Relaxed structures: Fm-3m PbSe(100) on Pmna PdP2O6(010)

3 cells of PbSe(100) on 1 of PdP2O6(010), with [011] along [001]; the film is strained by −3.8% and −4.5% in the plane and +1.1% along its normal. The learned potential PET-MAD placed the film on the substrate, for up to three pairs of terminations. DFT then relaxed up to 6 Å on each side of the interface, with the rest of the substrate held and the rest of the film rigid, and the same atoms of each slab alone.

The interface (60 O, 20 P, 24 Pb, 10 Pd and 24 Se atoms), relaxed in r2SCAN+rVV10:
138
Lattice="4.148 0 0 0 12.543 0 0 0 64" pbc="T T F"
O 3.577 1.114 7.667
O 2.644 5.205 7.74
O 1.051 3.144 7.803
P 0.037 2.129 8.517
P 2.053 4.141 8.548
O 3.125 3.135 9.183
O 0.863 1.599 9.725
O 1.225 4.637 9.77
Pd 0.08 0.106 10.677
Pd 2.007 6.159 10.67
O 2.776 7.687 11.807
O 3.44 11.132 11.815
O 3.34 1.437 11.912
O 2.895 4.84 11.928
O 1.038 3.137 12.243
O 1.035 9.409 12.211
P 4.144 2.166 12.948
P 2.069 8.413 12.905
P 0.002 10.401 12.909
P 2.08 4.105 12.951
O 3.108 9.408 13.601
O 3.111 3.134 13.682
O 0.767 1.421 13.985
O 1.307 4.851 13.985
O 1.307 7.692 13.985
O 0.767 11.122 13.985
Pd 0 0 15.163
Pd 2.074 6.271 15.163
O 3.381 1.421 16.34
O 2.841 4.851 16.34
O 2.841 7.692 16.34
O 3.381 11.122 16.34
O 1.037 3.136 16.687
O 1.037 9.407 16.687
P 0 2.156 17.391
P 2.074 4.116 17.391
P 2.074 8.427 17.391
P 0 10.387 17.391
O 3.111 3.136 18.094
O 3.111 9.407 18.094
O 0.767 1.421 18.442
O 1.307 4.851 18.442
O 1.307 7.692 18.442
O 0.767 11.122 18.442
Pd 0 0 19.619
Pd 2.074 6.271 19.619
O 3.381 1.421 20.796
O 2.841 4.851 20.796
O 2.841 7.692 20.796
O 3.381 11.122 20.796
O 1.037 3.136 21.143
O 1.037 9.407 21.143
P 0 2.156 21.847
P 2.074 4.116 21.847
P 2.074 8.427 21.847
P 0 10.387 21.847
O 3.111 3.136 22.55
O 3.111 9.407 22.55
O 0.767 1.421 22.898
O 1.307 4.851 22.898
O 1.307 7.692 22.898
O 0.767 11.122 22.898
Pd 0 0 24.075
Pd 2.074 6.271 24.075
O 2.838 7.686 25.247
O 3.361 11.128 25.235
O 3.399 1.409 25.287
O 2.825 4.874 25.297
O 1.027 9.411 25.544
O 1.04 3.139 25.628
P 0.007 2.156 26.338
P 2.07 4.125 26.347
P 2.054 8.432 26.284
P 4.14 10.382 26.276
O 3.112 3.137 27.042
O 3.098 9.409 26.988
O 1.257 7.721 27.33
O 0.778 11.108 27.325
O 0.737 1.447 27.437
O 1.33 4.819 27.446
Pd 4.018 12.511 28.511
Pd 2.004 6.313 28.628
O 3.17 11.085 29.637
O 2.66 7.731 29.884
O 0.827 9.423 30.162
P 3.943 10.476 30.775
P 1.875 8.48 30.919
O 2.897 9.546 31.564
O 0.429 11.379 31.767
O 1.228 7.757 32.043
Pb 1.856 11.624 33.8
Pb 1.91 7.562 34.396
Se 4.12 1.102 34.732
Pb 1.973 3.269 34.701
Se 4.112 5.416 34.723
Se 4.114 9.717 34.833
Pb 4.118 1.137 37.605
Pb 4.111 5.447 37.615
Se 2.043 3.298 37.659
Se 2.042 7.51 37.749
Pb 4.121 9.617 37.664
Se 2.043 11.662 37.84
Se 4.107 1.222 40.831
Pb 2.033 3.313 40.831
Se 4.107 5.403 40.831
Pb 2.033 7.494 40.831
Se 4.107 9.584 40.831
Pb 2.033 11.675 40.831
Pb 4.107 1.222 43.937
Se 2.033 3.313 43.937
Pb 4.107 5.403 43.937
Se 2.033 7.494 43.937
Pb 4.107 9.584 43.937
Se 2.033 11.675 43.937
Se 4.107 1.222 47.043
Pb 2.033 3.313 47.043
Se 4.107 5.403 47.043
Pb 2.033 7.494 47.043
Se 4.107 9.584 47.043
Pb 2.033 11.675 47.043
Pb 4.107 1.222 50.148
Se 2.033 3.313 50.148
Pb 4.107 5.403 50.148
Se 2.033 7.494 50.148
Pb 4.107 9.584 50.148
Se 2.033 11.675 50.148
Se 4.107 1.219 53.347
Pb 2.034 3.311 53.342
Se 4.107 5.4 53.347
Pb 2.034 7.492 53.342
Se 4.107 9.581 53.347
Pb 2.034 11.673 53.342
Pb 4.1 1.227 56.305
Se 2.028 3.317 56.292
Pb 4.1 5.408 56.305
Se 2.028 7.498 56.292
Pb 4.1 9.589 56.305
Se 2.028 11.679 56.292

The strained slab of Fm-3m PbSe(100) alone (24 Pb and 24 Se atoms), relaxed in r2SCAN+rVV10:
48
Lattice="4.148 0 0 0 12.543 0 0 0 35.84" pbc="T T F"
Se 4.107 1.23 7.123
Pb 2.031 3.317 7.103
Se 4.104 5.412 7.124
Pb 2.029 7.499 7.106
Se 4.106 9.589 7.126
Pb 2.029 11.681 7.104
Se 2.031 7.496 10.05
Pb 4.101 1.229 10.062
Se 2.032 3.316 10.051
Pb 4.105 5.407 10.062
Pb 4.106 9.588 10.063
Se 2.029 11.681 10.051
Se 4.105 1.226 13.262
Pb 2.031 3.316 13.262
Se 4.105 5.407 13.262
Pb 2.031 7.497 13.262
Se 4.105 9.588 13.262
Pb 2.031 11.678 13.262
Pb 4.105 1.226 16.368
Se 2.031 3.316 16.368
Pb 4.105 5.407 16.368
Se 2.031 7.497 16.368
Pb 4.105 9.588 16.368
Se 2.031 11.678 16.368
Se 4.105 1.226 19.474
Pb 2.031 3.316 19.474
Se 4.105 5.407 19.474
Pb 2.031 7.497 19.474
Se 4.105 9.588 19.474
Pb 2.031 11.678 19.474
Pb 4.105 1.226 22.58
Se 2.031 3.316 22.58
Pb 4.105 5.407 22.58
Se 2.031 7.497 22.58
Pb 4.105 9.588 22.58
Se 2.031 11.678 22.58
Se 4.106 1.222 25.779
Pb 2.032 3.314 25.774
Se 4.106 5.403 25.779
Pb 2.032 7.495 25.774
Se 4.106 9.584 25.779
Pb 2.032 11.676 25.774
Pb 4.098 1.23 28.737
Se 2.026 3.321 28.724
Pb 4.098 5.411 28.737
Se 2.026 7.502 28.724
Pb 4.098 9.592 28.737
Se 2.026 11.683 28.724
